Relaxed structures from a DFT study of an adatom of Al on free-standing monolayer 1T-PtS2

They can include metastable forms and reference structures, such as a clean host or a free molecule. Learned potentials proposed many of the starting structures, and made any amorphous part.

A slab (AlPt25S50, net moment 1 μB), relaxed in HSE06:
76
Lattice="17.6268 0 0 -8.8134 15.2653 0 0 0 18" pbc="T T F"
S 8.807 7.091 6.829
S 12.348 7.093 6.845
S 10.578 10.023 6.765
S 1.766 1.025 6.948
S 5.264 0.994 6.921
S 8.806 0.997 6.891
S 12.347 0.996 6.903
S 15.865 1.012 6.917
S 10.577 4.042 6.855
S 14.112 4.05 6.887
S -0.005 4.063 6.917
S 3.511 4.064 6.895
S 7.05 4.052 6.855
S -1.762 7.119 6.884
S 1.753 7.126 6.883
S 5.281 7.122 6.858
S -3.528 10.19 6.884
S -0.004 10.185 6.891
S 3.519 10.188 6.882
S 7.048 10.194 6.868
S -1.771 13.232 6.913
S 1.761 13.226 6.903
S 5.293 13.24 6.915
S 8.825 13.269 6.935
S -5.308 13.275 6.959
Pt 14.096 0.002 8.148
Pt 8.81 3.045 8.093
Pt 12.333 3.046 8.104
Pt 5.291 3.059 8.11
Pt 15.847 3.062 8.146
Pt -0.003 6.112 8.121
Pt 3.526 6.113 8.1
Pt 7.048 6.097 8.074
Pt 10.573 6.089 8.064
Pt 14.099 6.098 8.099
Pt 8.814 9.129 8.055
Pt 12.332 9.135 8.069
Pt -1.77 9.16 8.106
Pt 1.76 9.162 8.108
Pt 5.29 9.158 8.088
Pt -3.539 12.211 8.134
Pt -0.006 12.21 8.127
Pt 3.526 12.21 8.125
Pt 7.063 12.2 8.125
Pt 10.571 12.179 8.1
Pt -1.769 15.261 8.135
Pt 1.758 15.259 8.124
Pt -0.006 0.017 8.163
Pt 3.527 0.032 8.198
Pt 1.774 3.07 8.152
S 7.051 2.049 9.338
S 10.569 2.04 9.333
S 5.292 5.098 9.32
S 8.81 5.087 9.298
S 12.327 5.086 9.312
S -3.533 8.133 9.321
S -0.004 8.147 9.334
S 3.533 8.143 9.319
S 7.049 8.129 9.302
S 10.567 8.117 9.278
S -5.31 11.15 9.308
S 8.829 11.136 9.299
S -1.768 11.182 9.344
S 1.763 11.188 9.344
S 5.292 11.175 9.335
S 14.081 2.047 9.363
S 0.003 2.075 9.403
S 3.548 2.09 9.387
S -1.769 5.103 9.355
S 1.77 5.116 9.352
S -3.519 14.243 9.382
S -0.002 14.248 9.352
S 3.517 14.244 9.359
S 7.046 14.236 9.388
S -7.068 14.428 9.539
Al 0.219 0.158 11.235

A slab (AlPt25S50, charge -1), relaxed in HSE06:
76
Lattice="17.6268 0 0 -8.8134 15.2653 0 0 0 18" pbc="T T F"
S 3.836 4.297 7.225
S 12.069 1.145 7.313
S 5.237 1.017 7.447
S 8.744 1.024 7.409
S 7.057 4.122 7.39
S 10.576 4.106 7.437
S 1.739 7.108 7.527
S 12.37 7.116 7.521
S 5.308 7.217 7.487
S 8.827 7.162 7.458
S -3.513 10.153 7.542
S 0.002 10.15 7.518
S -1.779 13.203 7.485
S 1.784 13.203 7.519
S 14.158 4.028 7.606
S -1.76 7.088 7.563
S 3.555 10.208 7.59
S 10.6 10.198 7.591
S 7.055 10.281 7.637
S -5.309 13.194 7.594
S 1.621 0.976 7.729
S -0.076 3.948 7.724
S 8.852 13.23 7.809
S 5.394 13.277 7.832
S 15.885 0.914 7.873
Pt 5.298 3.089 8.62
Pt 8.781 3.071 8.627
Pt 7.019 0.005 8.669
Pt 10.49 0.014 8.674
Pt 12.245 3.073 8.707
Pt 3.557 6.126 8.679
Pt 7.054 6.129 8.665
Pt 10.569 6.11 8.697
Pt -0.005 12.201 8.723
Pt 3.537 0.002 8.778
Pt 13.915 0.07 8.841
Pt 1.757 3.028 8.791
Pt 0.01 6.07 8.795
Pt 14.106 6.087 8.789
Pt -5.262 9.135 8.776
Pt -1.747 9.136 8.763
Pt 1.767 9.149 8.755
Pt 8.835 9.149 8.774
Pt 5.297 9.183 8.813
Pt -3.505 12.194 8.764
Pt 3.52 12.224 8.843
Pt -6.99 12.173 8.91
Pt 15.809 3.025 9.001
Pt 7.109 12.17 9.052
Pt -8.74 15.164 9.136
S 7.043 2.041 9.872
S 10.49 2.041 9.886
S 3.578 2.094 9.894
S 1.846 5.064 9.915
S 5.312 5.094 9.865
S 8.795 5.081 9.881
S -0.053 14.246 9.926
S 12.294 5.097 9.979
S -3.509 8.122 9.997
S 0.021 8.132 9.98
S 3.52 8.137 9.994
S 7.069 8.114 9.976
S 10.586 8.104 9.973
S -5.203 11.138 10.047
S -1.739 11.184 9.97
S 1.728 11.188 9.981
S -3.49 14.25 9.956
S 3.366 14.302 9.996
S -1.772 5.123 10.073
S 8.909 11.061 10.145
S 5.244 11.177 10.143
S 13.897 2.121 10.194
S -6.866 14.202 10.167
Al 15.497 0.421 10.535
S -0.383 1.841 10.566
S 7.667 13.75 10.775

A slab (AlPt25S50, charge -1), relaxed in HSE06:
76
Lattice="17.6268 0 0 -8.8134 15.2653 0 0 0 18" pbc="T T F"
S 15.508 1.224 6.961
S 8.791 1.036 7.212
S 12.267 1.034 7.161
S 0.019 4.048 7.241
S 10.515 4.106 7.19
S 14.05 4.126 7.16
S -1.764 7.126 7.221
S 1.776 7.113 7.232
S 12.312 7.135 7.211
S 0.01 10.172 7.233
S 3.542 10.172 7.232
S 1.761 13.231 7.221
S 5.318 13.226 7.242
S 5.251 1.006 7.314
S 3.52 4.045 7.291
S 7.018 4.078 7.255
S 5.286 7.125 7.255
S 8.791 7.148 7.255
S -3.521 10.189 7.284
S 7.071 10.195 7.291
S 10.568 10.215 7.313
S -1.77 13.221 7.284
S 1.804 0.924 7.441
S -5.267 13.218 7.428
S 8.916 13.242 7.441
Pt 10.558 0.008 8.433
Pt 14.037 0.045 8.388
Pt 12.299 3.076 8.38
Pt 15.793 3.088 8.387
Pt -0.001 6.097 8.447
Pt 14.086 6.118 8.433
Pt 3.533 12.218 8.448
Pt 17.569 0.034 8.507
Pt 1.761 3.034 8.527
Pt 5.278 3.048 8.521
Pt 8.794 3.063 8.451
Pt 3.522 6.101 8.481
Pt 7.04 6.113 8.483
Pt 10.558 6.118 8.45
Pt -5.276 9.149 8.492
Pt -1.746 9.148 8.468
Pt 1.773 9.154 8.454
Pt 5.291 9.165 8.481
Pt 8.813 9.17 8.521
Pt 0.018 12.204 8.469
Pt 7.067 12.224 8.527
Pt -1.748 15.261 8.493
Pt -3.483 12.188 8.568
Pt -6.988 12.173 8.67
Pt -5.223 15.232 8.67
S 10.57 2.047 9.642
S 14.04 2.072 9.591
S 12.326 5.088 9.641
S 7.068 2.033 9.714
S -0.097 2.078 9.668
S -1.777 5.111 9.671
S 1.747 5.105 9.7
S 5.285 5.098 9.721
S 8.809 5.091 9.692
S -3.506 8.132 9.697
S 0.015 8.129 9.676
S 3.523 8.143 9.691
S 7.041 8.14 9.721
S 10.588 8.128 9.713
S -1.698 11.157 9.73
S 1.781 11.189 9.676
S 5.266 11.2 9.701
S 0.018 14.237 9.697
S 3.499 14.25 9.671
S 6.966 14.311 9.669
S 3.535 2.062 9.8
S -5.205 11.106 9.81
S 8.796 11.173 9.8
S -3.407 14.22 9.811
S -6.496 13.927 10.204
Al -8.436 15.047 11.039

A slab (AlPt25S50, net moment 1 μB), relaxed in HSE06:
76
Lattice="17.6268 0 0 -8.8134 15.2653 0 0 0 18" pbc="T T F"
S 12.067 1.136 7.286
S 5.232 1.015 7.446
S 8.732 1.016 7.39
S 3.592 4.148 7.4
S 7.014 4.108 7.389
S 10.568 4.091 7.41
S 8.798 7.147 7.431
S -1.757 7.089 7.537
S 1.732 7.105 7.526
S 12.358 7.111 7.48
S 5.273 7.188 7.484
S -3.515 10.153 7.513
S 0.002 10.15 7.508
S 10.588 10.193 7.548
S -1.78 13.205 7.475
S 1.777 13.203 7.504
S 14.156 4.029 7.565
S 3.54 10.204 7.57
S 7.036 10.278 7.606
S -5.306 13.199 7.565
S 1.643 0.976 7.682
S -0.068 3.97 7.681
S 15.887 0.92 7.825
S 8.852 13.234 7.764
S 5.385 13.28 7.795
Pt 5.276 3.071 8.648
Pt 8.766 3.067 8.602
Pt 7.016 -0.001 8.663
Pt 10.486 0.014 8.652
Pt 12.245 3.071 8.674
Pt 3.529 6.113 8.705
Pt 7.037 6.12 8.66
Pt 10.557 6.105 8.66
Pt 14.096 6.088 8.75
Pt -5.273 9.131 8.735
Pt -1.756 9.137 8.741
Pt 8.822 9.143 8.736
Pt 1.759 9.151 8.748
Pt -3.509 12.188 8.742
Pt -0.008 12.2 8.711
Pt 13.909 0.075 8.793
Pt 1.783 3.046 8.767
Pt -0.006 6.078 8.786
Pt 5.285 9.176 8.786
Pt 3.517 12.224 8.817
Pt -5.277 15.252 8.767
Pt -6.996 12.165 8.868
Pt 15.812 3.035 8.953
Pt 7.107 12.174 9.01
Pt -8.728 15.168 9.089
S 10.481 2.052 9.848
S 7.036 2.048 9.856
S 3.567 2.055 9.938
S 5.302 5.09 9.894
S 8.789 5.08 9.859
S 12.286 5.1 9.94
S 10.575 8.099 9.929
S -3.498 14.238 9.947
S -0.055 14.246 9.914
S -1.791 5.123 10.045
S 1.804 5.075 9.962
S -3.525 8.119 9.962
S 0.005 8.133 9.971
S 3.521 8.126 9.974
S 7.064 8.112 9.952
S -5.216 11.129 10.01
S -1.749 11.179 9.952
S 1.728 11.189 9.966
S 3.371 14.308 9.963
S 8.905 11.057 10.1
S 5.25 11.167 10.101
S -6.874 14.187 10.138
S 13.919 2.146 10.154
Al 15.502 0.429 10.469
S -0.378 1.851 10.533
S 7.689 13.766 10.714

A slab (AlPt25S50, charge +2, net moment 1 μB), relaxed in rev-vdW-DF2:
76
Lattice="17.756 0 0 -8.878 15.3771 0 0 0 18" pbc="T T F"
S 8.878 1 7.03
S 7.091 4.094 6.99
S 10.664 4.094 6.991
S 5.305 7.189 7.028
S 8.878 7.189 6.99
S 12.451 7.188 7.029
S 1.793 1.034 7.074
S 5.296 0.992 7.07
S 12.46 0.992 7.071
S 15.963 1.035 7.076
S -0.001 4.081 7.121
S 3.508 4.09 7.069
S 14.248 4.09 7.071
S -1.759 7.176 7.087
S 1.758 7.176 7.087
S -3.542 10.266 7.087
S 0 10.251 7.099
S 3.542 10.267 7.087
S 7.089 10.294 7.069
S 10.667 10.294 7.069
S -5.343 13.337 7.12
S -1.784 13.312 7.087
S 1.784 13.312 7.087
S 5.343 13.337 7.121
S 8.878 13.307 7.072
Pt 8.878 3.077 8.24
Pt 7.103 6.15 8.239
Pt 10.652 6.15 8.24
Pt 0.001 -0.001 8.264
Pt 7.104 0.001 8.301
Pt 10.652 0.001 8.302
Pt 5.336 3.08 8.269
Pt 12.42 3.08 8.27
Pt 0 6.148 8.349
Pt -3.553 6.152 8.302
Pt 3.553 6.152 8.3
Pt -5.327 9.224 8.3
Pt -1.775 9.226 8.335
Pt 1.775 9.226 8.335
Pt 5.327 9.224 8.3
Pt 8.878 9.216 8.268
Pt -3.553 12.303 8.349
Pt 0 12.301 8.335
Pt 3.553 12.303 8.349
Pt 3.569 0.025 8.364
Pt 14.187 0.026 8.364
Pt 1.807 3.077 8.362
Pt 15.949 3.077 8.364
Pt 7.116 12.273 8.362
Pt 10.64 12.274 8.361
S 7.115 2.075 9.509
S 10.641 2.075 9.51
S 5.354 5.124 9.509
S 8.878 5.126 9.474
S 12.401 5.124 9.51
S 3.571 8.189 9.55
S 7.118 8.178 9.508
S 10.638 8.178 9.509
S 0 2.027 9.632
S 3.6 2.078 9.589
S 14.155 2.078 9.59
S -1.796 5.132 9.591
S 1.796 5.132 9.59
S -3.572 8.19 9.55
S 0 8.199 9.583
S 8.878 11.221 9.588
S -5.332 11.256 9.59
S -1.778 11.277 9.583
S 1.777 11.277 9.583
S 5.331 11.256 9.59
S -7.123 14.363 9.633
S -3.536 14.366 9.591
S 0 14.375 9.551
S 3.535 14.366 9.591
S 7.123 14.363 9.633
Al -0.002 0.004 11.01

A slab (AlPt64S128, charge +2, net moment 1 μB), relaxed in r2SCAN+rVV10:
193
Lattice="28.1884 0 0 -14.0942 24.4119 0 0 0 18" pbc="T T F"
S 10.56 4.054 7.029
S 14.094 4.052 7.016
S 17.628 4.054 7.03
S 8.791 7.119 7.029
S 12.326 7.117 6.996
S 15.862 7.117 6.996
S 19.397 7.119 7.03
S 10.556 10.18 7.016
S 14.094 10.179 6.996
S 17.632 10.18 7.016
S 12.325 13.239 7.029
S 15.864 13.239 7.029
S 5.248 0.987 7.149
S 8.791 0.996 7.088
S 12.327 0.995 7.065
S 15.862 0.995 7.065
S 19.397 0.996 7.089
S 22.941 0.987 7.15
S 3.479 4.051 7.15
S 7.028 4.057 7.066
S 21.161 4.057 7.066
S 24.71 4.051 7.15
S -1.744 7.11 7.15
S 1.744 7.11 7.149
S 5.258 7.115 7.088
S 22.93 7.115 7.089
S -3.505 10.173 7.12
S 0 10.17 7.146
S 3.505 10.173 7.119
S 7.025 10.178 7.065
S 21.164 10.178 7.066
S -5.269 13.233 7.111
S -1.755 13.227 7.143
S 1.755 13.227 7.143
S 5.269 13.233 7.11
S 8.792 13.239 7.065
S 19.396 13.239 7.065
S -7.036 16.29 7.119
S -3.517 16.279 7.143
S 3.517 16.279 7.143
S 7.036 16.29 7.119
S 10.561 16.301 7.088
S 14.094 16.297 7.066
S 17.627 16.3 7.088
S -8.809 19.347 7.149
S -5.286 19.327 7.146
S -1.762 19.318 7.143
S 1.762 19.318 7.143
S 5.286 19.327 7.146
S 8.809 19.347 7.15
S 12.325 19.374 7.15
S 15.863 19.374 7.149
S -7.065 22.367 7.149
S -3.531 22.361 7.119
S 0 22.359 7.11
S 3.531 22.361 7.119
S 7.065 22.367 7.15
S 1.774 1.024 7.153
S 26.415 1.024 7.153
S 0 4.044 7.194
S 0 16.275 7.152
S -10.592 22.39 7.193
S 10.592 22.39 7.194
S 14.094 22.364 7.153
Pt 14.094 6.103 8.242
Pt 12.333 9.154 8.242
Pt 15.856 9.154 8.242
Pt 0 0 8.344
Pt 10.572 0 8.335
Pt 14.094 0 8.324
Pt 17.617 0 8.336
Pt 8.814 3.054 8.303
Pt 12.334 3.052 8.278
Pt 15.855 3.052 8.279
Pt 19.375 3.054 8.304
Pt 7.051 6.106 8.303
Pt 10.573 6.104 8.258
Pt 17.615 6.104 8.258
Pt 21.137 6.106 8.304
Pt -5.286 9.155 8.336
Pt 5.286 9.155 8.335
Pt 8.81 9.155 8.278
Pt 19.379 9.155 8.279
Pt -7.047 12.206 8.324
Pt 7.047 12.206 8.324
Pt 10.57 12.205 8.278
Pt 14.094 12.203 8.258
Pt 17.618 12.205 8.278
Pt -8.808 15.257 8.336
Pt 8.808 15.256 8.335
Pt 12.332 15.252 8.303
Pt 15.856 15.252 8.303
Pt 3.541 0.026 8.439
Pt 7.05 0.002 8.372
Pt 21.138 0.002 8.372
Pt 24.648 0.026 8.439
Pt 1.793 3.054 8.439
Pt 5.296 3.058 8.353
Pt 22.892 3.058 8.353
Pt 26.396 3.054 8.439
Pt -3.527 6.105 8.372
Pt 0 6.1 8.417
Pt 3.527 6.105 8.372
Pt -1.762 9.154 8.385
Pt 1.762 9.154 8.385
Pt -3.523 12.206 8.371
Pt 0 12.206 8.391
Pt 3.523 12.206 8.37
Pt -5.285 15.257 8.371
Pt -1.762 15.258 8.393
Pt 1.762 15.258 8.393
Pt 5.285 15.257 8.37
Pt -10.571 18.305 8.372
Pt -7.047 18.309 8.385
Pt -3.523 18.309 8.391
Pt 0 18.309 8.393
Pt 3.523 18.309 8.391
Pt 7.047 18.309 8.385
Pt 10.571 18.305 8.372
Pt 14.094 18.296 8.353
Pt 12.346 21.333 8.439
Pt 15.843 21.332 8.439
Pt -8.811 21.362 8.417
Pt -5.286 21.36 8.385
Pt -1.762 21.36 8.371
Pt 1.762 21.36 8.371
Pt 5.286 21.36 8.385
Pt 8.811 21.362 8.417
S 10.578 2.055 9.548
S 14.094 2.054 9.536
S 17.61 2.055 9.549
S 8.827 5.096 9.529
S 12.338 5.098 9.5
S 15.85 5.098 9.5
S 19.362 5.096 9.53
S 7.069 8.134 9.548
S 10.584 8.136 9.5
S 14.094 8.137 9.482
S 17.604 8.136 9.5
S 21.12 8.134 9.549
S 8.826 11.179 9.536
S 12.34 11.178 9.5
S 15.849 11.178 9.5
S 19.362 11.179 9.536
S 10.585 14.223 9.548
S 14.094 14.22 9.529
S 17.604 14.223 9.548
S 7.066 2.058 9.587
S 21.123 2.058 9.587
S 5.315 5.09 9.587
S 22.873 5.09 9.587
S -3.543 8.132 9.608
S 0 8.137 9.643
S 3.543 8.132 9.608
S -5.304 11.18 9.588
S -1.77 11.184 9.629
S 1.77 11.184 9.629
S 5.304 11.18 9.587
S -7.064 14.229 9.588
S -3.534 14.234 9.625
S 0 14.237 9.64
S 3.534 14.234 9.625
S 7.064 14.229 9.587
S -8.823 17.278 9.608
S -5.293 17.287 9.629
S -1.764 17.293 9.64
S 1.764 17.293 9.64
S 5.293 17.287 9.629
S 8.823 17.277 9.608
S 12.344 17.264 9.587
S 15.845 17.264 9.587
S -7.047 20.343 9.643
S 7.047 20.343 9.643
S -3.523 20.353 9.629
S 0 20.355 9.625
S 3.523 20.353 9.629
S -5.28 23.414 9.608
S -1.76 23.415 9.588
S 1.76 23.415 9.588
S 5.28 23.414 9.608
S 0 2.02 9.73
S 3.569 2.061 9.671
S 24.619 2.061 9.671
S -1.781 5.092 9.665
S 1.781 5.092 9.665
S -10.575 20.324 9.665
S 10.575 20.324 9.665
S 14.094 20.291 9.671
S -12.345 23.402 9.729
S -8.794 23.408 9.665
S 8.795 23.408 9.665
S 12.345 23.402 9.73
Al 0 0 11.004

A slab (AlPt25S50, charge +1), relaxed in rev-vdW-DF2:
76
Lattice="17.756 0 0 -8.878 15.3771 0 0 0 18" pbc="T T F"
S 5.313 1.012 6.839
S 8.878 1.016 6.82
S 12.443 1.012 6.836
S 15.982 1.026 6.849
S 3.531 4.095 6.84
S 7.098 4.099 6.805
S 10.656 4.099 6.803
S 14.224 4.096 6.836
S -1.768 7.176 6.844
S 1.768 7.176 6.845
S 5.318 7.181 6.821
S 8.877 7.18 6.804
S 12.437 7.181 6.819
S -3.547 10.258 6.844
S 0 10.251 6.85
S 3.548 10.258 6.845
S 7.098 10.271 6.838
S 10.659 10.271 6.838
S -1.779 13.321 6.845
S 1.78 13.321 6.844
S 1.777 1.026 6.85
S 0.001 4.093 6.861
S -5.333 13.331 6.861
S 5.334 13.331 6.86
S 8.878 13.328 6.85
Pt 0.001 0.001 8.084
Pt 3.562 0.011 8.105
Pt 7.105 0.001 8.076
Pt 10.652 0.002 8.075
Pt 14.195 0.012 8.103
Pt 1.79 3.079 8.107
Pt 5.331 3.078 8.066
Pt 8.878 3.077 8.051
Pt 12.424 3.079 8.062
Pt 15.966 3.08 8.103
Pt -3.553 6.152 8.075
Pt 0 6.151 8.097
Pt 3.553 6.152 8.077
Pt 7.103 6.151 8.052
Pt 10.653 6.151 8.05
Pt -5.327 9.224 8.076
Pt -1.776 9.226 8.09
Pt 1.776 9.227 8.09
Pt 5.327 9.225 8.076
Pt 8.878 9.221 8.064
Pt -3.551 12.302 8.097
Pt 0 12.302 8.089
Pt 3.552 12.302 8.097
Pt 7.107 12.288 8.104
Pt 10.65 12.288 8.104
S 3.575 2.064 9.343
S 7.108 2.062 9.307
S 10.649 2.062 9.305
S 14.18 2.065 9.34
S -1.786 5.131 9.339
S 1.785 5.131 9.342
S 5.339 5.125 9.307
S 8.878 5.126 9.292
S 12.417 5.125 9.304
S -3.56 8.196 9.321
S 0 8.201 9.335
S 3.56 8.197 9.322
S 7.109 8.192 9.306
S 10.647 8.191 9.305
S 8.879 11.249 9.342
S -5.327 11.265 9.34
S -1.776 11.277 9.335
S 1.776 11.277 9.335
S 5.328 11.266 9.34
S -3.541 14.358 9.34
S 0.001 14.363 9.321
S 3.543 14.359 9.339
S -0.002 2.054 9.367
S -7.097 14.35 9.365
S 7.1 14.352 9.365
Al 8.873 15.372 11.197

A slab (AlPt64S128, charge +1), relaxed in r2SCAN+rVV10:
193
Lattice="28.1884 0 0 -14.0942 24.4119 0 0 0 18" pbc="T T F"
S 10.568 4.065 6.849
S 14.094 4.064 6.847
S 17.62 4.065 6.849
S 8.805 7.12 6.849
S 12.331 7.119 6.841
S 15.857 7.119 6.841
S 19.384 7.12 6.849
S 10.567 10.174 6.847
S 14.094 10.173 6.842
S 17.621 10.174 6.847
S 12.33 13.227 6.85
S 15.858 13.227 6.85
S 1.763 1.018 6.901
S 5.269 1.004 6.892
S 8.803 1.011 6.867
S 12.331 1.011 6.86
S 15.858 1.011 6.86
S 19.386 1.011 6.866
S 22.92 1.004 6.892
S 26.426 1.018 6.901
S 0 4.057 6.913
S 3.504 4.061 6.892
S 7.042 4.065 6.859
S 21.147 4.065 6.858
S 24.684 4.061 6.892
S -1.754 7.115 6.89
S 1.754 7.115 6.889
S 5.276 7.118 6.866
S 22.912 7.118 6.866
S -3.517 10.171 6.875
S 0 10.17 6.884
S 3.517 10.171 6.875
S 7.041 10.173 6.859
S 21.148 10.173 6.86
S -5.281 13.226 6.871
S -1.76 13.224 6.88
S 1.76 13.224 6.88
S 5.281 13.226 6.871
S 8.804 13.228 6.859
S 19.384 13.228 6.86
S -7.045 16.28 6.875
S -3.522 16.276 6.88
S 0 16.275 6.882
S 3.522 16.276 6.88
S 7.045 16.28 6.875
S 10.568 16.283 6.867
S 14.094 16.281 6.859
S 17.62 16.283 6.867
S -8.81 19.335 6.889
S -5.287 19.327 6.884
S -1.762 19.324 6.88
S 1.762 19.324 6.88
S 5.287 19.327 6.884
S 8.81 19.335 6.889
S 12.329 19.347 6.892
S 15.859 19.347 6.892
S -10.58 22.383 6.913
S -7.055 22.374 6.889
S -3.527 22.373 6.875
S 0 22.372 6.871
S 3.527 22.373 6.875
S 7.055 22.374 6.889
S 10.58 22.383 6.913
S 14.094 22.377 6.901
Pt 0 0 8.133
Pt 7.051 0.001 8.127
Pt 10.572 0 8.113
Pt 14.094 0 8.109
Pt 17.617 0 8.113
Pt 21.138 0.001 8.127
Pt 5.292 3.055 8.12
Pt 8.812 3.053 8.103
Pt 12.333 3.052 8.097
Pt 15.855 3.052 8.097
Pt 19.376 3.053 8.103
Pt 22.897 3.055 8.12
Pt -3.526 6.105 8.127
Pt 0 6.104 8.147
Pt 3.526 6.105 8.127
Pt 7.05 6.105 8.103
Pt 10.572 6.104 8.091
Pt 14.094 6.103 8.088
Pt 17.616 6.104 8.091
Pt 21.138 6.105 8.103
Pt -5.286 9.155 8.113
Pt -1.762 9.155 8.129
Pt 1.762 9.155 8.129
Pt 5.286 9.155 8.113
Pt 8.81 9.155 8.097
Pt 12.333 9.154 8.088
Pt 15.856 9.154 8.088
Pt 19.379 9.155 8.097
Pt -7.047 12.206 8.109
Pt -3.524 12.206 8.122
Pt 0 12.206 8.128
Pt 3.524 12.206 8.122
Pt 7.047 12.206 8.109
Pt 10.571 12.205 8.097
Pt 14.094 12.204 8.092
Pt 17.618 12.205 8.097
Pt -8.809 15.256 8.113
Pt -5.285 15.257 8.122
Pt -1.762 15.257 8.127
Pt 1.762 15.258 8.127
Pt 5.285 15.257 8.122
Pt 8.809 15.256 8.113
Pt 12.332 15.254 8.104
Pt 15.856 15.254 8.104
Pt -10.57 18.305 8.127
Pt -7.046 18.308 8.129
Pt -3.523 18.309 8.128
Pt 0 18.309 8.127
Pt 3.523 18.309 8.128
Pt 7.047 18.309 8.129
Pt 10.57 18.305 8.127
Pt 14.094 18.302 8.121
Pt -8.808 21.36 8.146
Pt -5.285 21.36 8.129
Pt -1.761 21.36 8.122
Pt 1.762 21.36 8.122
Pt 5.285 21.36 8.129
Pt 8.809 21.36 8.146
Pt 3.535 0.012 8.159
Pt 24.654 0.012 8.159
Pt 1.778 3.056 8.159
Pt 26.411 3.055 8.159
Pt 12.337 21.345 8.159
Pt 15.852 21.345 8.159
S 10.573 2.041 9.35
S 14.094 2.04 9.347
S 17.615 2.041 9.35
S 8.815 5.09 9.344
S 12.334 5.089 9.337
S 15.854 5.089 9.337
S 19.374 5.089 9.344
S 7.054 8.136 9.35
S 10.574 8.137 9.337
S 14.094 8.137 9.333
S 17.614 8.137 9.337
S 21.134 8.136 9.35
S 8.814 11.186 9.347
S 12.334 11.186 9.337
S 15.854 11.186 9.337
S 19.375 11.186 9.347
S 10.575 14.235 9.35
S 14.094 14.233 9.345
S 0 2.035 9.426
S 3.548 2.048 9.399
S 7.055 2.044 9.362
S 21.133 2.044 9.362
S 24.64 2.048 9.399
S -1.771 5.092 9.394
S 1.771 5.092 9.394
S 5.298 5.088 9.362
S 22.891 5.088 9.362
S -3.531 8.136 9.368
S 0 8.14 9.381
S 3.531 8.136 9.368
S -5.291 11.186 9.36
S -1.765 11.188 9.372
S 1.765 11.188 9.372
S 5.291 11.186 9.36
S -7.052 14.237 9.36
S -3.527 14.239 9.37
S 0 14.24 9.374
S 3.527 14.239 9.37
S 7.052 14.237 9.36
S 17.614 14.235 9.35
S -8.813 17.286 9.368
S -5.287 17.29 9.372
S -1.762 17.292 9.373
S 1.762 17.292 9.373
S 5.287 17.29 9.372
S 8.813 17.286 9.368
S 12.337 17.28 9.362
S 15.851 17.28 9.362
S -10.57 20.332 9.394
S -7.045 20.342 9.381
S -3.523 20.346 9.372
S 0 20.347 9.37
S 3.523 20.346 9.372
S 7.045 20.342 9.381
S 10.57 20.332 9.394
S 14.094 20.315 9.399
S -12.332 23.395 9.426
S -8.799 23.4 9.394
S -5.283 23.401 9.367
S -1.761 23.401 9.36
S 1.761 23.401 9.36
S 5.283 23.402 9.368
S 8.799 23.4 9.394
S 12.332 23.395 9.426
Al 0 -0.001 11.159

A slab (AlPt25S50, net moment 1 μB), relaxed in rev-vdW-DF2:
76
Lattice="17.756 0 0 -8.878 15.3771 0 0 0 18" pbc="T T F"
S 12.195 1.129 7.276
S 5.284 1.031 7.425
S 8.812 1.028 7.374
S 7.062 4.138 7.378
S 10.632 4.133 7.374
S 3.591 4.16 7.418
S 8.858 7.199 7.406
S 12.452 7.168 7.444
S 14.261 4.066 7.523
S -1.757 7.149 7.505
S 1.757 7.165 7.509
S 5.311 7.237 7.473
S -3.528 10.234 7.482
S 0.018 10.235 7.488
S 10.671 10.266 7.515
S -5.33 13.301 7.531
S -1.775 13.31 7.453
S 1.808 13.308 7.491
S 1.673 0.996 7.64
S -0.047 4.012 7.638
S 3.577 10.289 7.558
S 7.092 10.35 7.585
S 8.924 13.322 7.726
S 16.011 0.932 7.772
S 5.44 13.389 7.782
Pt 8.84 3.095 8.603
Pt 10.638 6.155 8.648
Pt 7.08 0.005 8.663
Pt 10.586 0.02 8.661
Pt 5.311 3.092 8.662
Pt 12.349 3.104 8.659
Pt 14.205 6.139 8.731
Pt 3.554 6.155 8.719
Pt 7.091 6.167 8.666
Pt -5.303 9.201 8.722
Pt -1.759 9.21 8.734
Pt 8.894 9.212 8.73
Pt -3.523 12.283 8.732
Pt 0.006 12.298 8.713
Pt 14.039 0.088 8.798
Pt 1.792 3.065 8.776
Pt 0.001 6.13 8.779
Pt 1.783 9.225 8.753
Pt 5.332 9.247 8.792
Pt 3.56 12.322 8.826
Pt -5.306 15.366 8.757
Pt 15.945 3.066 8.916
Pt -7.036 12.256 8.852
Pt 7.171 12.265 9.006
Pt -8.778 15.286 9.053
S 7.093 2.068 9.879
S 10.575 2.079 9.867
S 5.343 5.128 9.93
S 8.863 5.124 9.878
S 12.385 5.142 9.939
S 10.665 8.162 9.94
S -0.038 14.362 9.935
S 3.587 2.061 9.969
S 1.808 5.11 9.994
S -1.799 5.163 10.046
S -3.542 8.182 9.969
S 0.011 8.196 9.989
S 3.554 8.186 9.999
S 7.125 8.176 9.974
S -5.244 11.215 10.017
S -1.752 11.266 9.967
S 1.755 11.279 9.991
S -3.515 14.346 9.961
S 3.424 14.427 9.993
S 14.042 2.17 10.142
S 8.993 11.141 10.117
S 5.303 11.254 10.127
S -6.915 14.289 10.143
Al 15.662 0.446 10.503
S -0.303 1.906 10.475
S 7.786 13.864 10.724
